Relaxed crystal structures

CdBe2Te3 (Cmc21), relaxed in r2SCAN:
{"group": "Cmc2_1", "cell": {"a": 12.576, "b": 7.271, "c": 6.871}, "sites": [["Cd", "4a", 0, 0.1746, 0.5], ["Be", "8b", 0.1718, 0.3403, 0.0007], ["Te", "8b", 0.1858, 0.3498, 0.3606], ["Te", "4a", 0, 0.2054, 0.909]]}

CdBe2Te3 (Cc), relaxed in r2SCAN:
{"group": "Cc", "cell": {"a": 7.27, "b": 12.679, "c": 7.214, "beta": 108.51}, "sites": [["Cd", "4a", 0, 0.0865, 0], ["Be", "4a", -0.0011, 0.4162, 0.9927], ["Be", "4a", 0.4945, 0.2423, 0.9914], ["Te", "4a", 0.3502, 0.3965, 0.0934], ["Te", "4a", 0.3562, 0.231, 0.6266], ["Te", "4a", 0.4062, 0.0799, 0.1304]]}
